Relaxed surfaces of La2W2O9 (P-1)

Miller indices refer to the conventional cell with roughly a = 7.0 Å, b = 7.2 Å, c = 7.3 Å, alpha = 70.3°, beta = 83.6°, gamma = 85.3°. A slab's termination, or an adsorbate's site, needn't be the most stable one. Unless it was free, the lattice is the bulk crystal's, which may come from another functional.

A (01-1) slab (12 La, 54 O and 12 W atoms), relaxed in r2SCAN with the first 26 atoms held:
78
Lattice="7.0482 0 0 -1.4758 11.8341 0 0 0 27.3623" pbc="T T F"
La 1.265 8.334 12.027
O 5.893 7.83 12.138
La 0.525 1.87 12.173
O 1.845 4.422 12.179
O 3.077 1.433 12.305
O 4.648 5.359 12.716
O -0.313 10.427 12.651
O 5.826 0.017 12.823
W 4.458 7.151 12.977
O 3.599 8.908 12.952
O 5.31 2.55 13.158
W 4.371 0.889 13.441
O 2.463 6.635 13.39
W 1.639 5.014 13.922
O 2.071 11.102 13.972
O 0.699 3.353 14.204
O 0.934 8.829 14.41
W 0.075 10.586 14.385
O 0.183 5.886 14.539
O 1.361 0.543 14.646
O 4.846 7.309 14.712
O 2.933 4.47 15.057
O 4.164 1.48 15.183
La 5.484 4.033 15.189
O 5.688 9.906 15.224
La 3.269 9.402 15.336
O 4.298 1.91 7.301
O -0.028 1.409 7.675
La 2.049 2.31 7.983
O 0.7 10.126 7.996
O 2.338 7.221 8.072
W 5.428 1.052 8.448
O 0.694 4.438 8.389
La -0.097 7.755 8.433
O 5.139 6.025 8.482
O 3.995 11.144 8.596
O 4.684 8.473 8.951
O 3.182 0.608 9.156
W 3.718 6.901 9.151
W 0.872 10.866 9.617
O 2.999 5.082 9.746
O 5.514 1.775 10.102
W 1.02 4.66 10.112
O 1.85 2.851 10.209
O -0.06 9.169 10.193
O -0.597 11.738 10.301
O 0.739 6.457 10.351
O 2.221 10.245 10.698
O 3.482 7.355 10.947
La 4.749 9.934 10.939
O -0.428 3.99 10.975
La 4.166 3.562 11.198
La 1.843 2.34 16.164
O 6.437 1.912 16.387
La -0.215 7.803 16.424
O 1.051 10.382 16.416
O 2.312 7.492 16.664
O 3.795 11.279 17.012
O 5.13 5.998 17.061
O 4.159 3.052 17.153
O 4.593 8.568 17.169
W 4.989 1.243 17.251
O 0.496 4.128 17.261
O 3.011 0.821 17.616
W 3.661 6.871 17.745
O 2.827 5.294 18.206
W 0.816 10.835 18.211
O -0.15 9.264 18.412
O 0.538 6.593 18.766
W 0.581 4.851 18.914
La 4.63 9.982 18.93
O -0.606 11.712 18.88
O 5.315 1.465 18.973
O 2.196 10.515 19.29
La 3.96 3.592 19.379
O 3.833 7.61 19.366
O 6.037 4.494 19.687
O 1.711 3.993 20.061
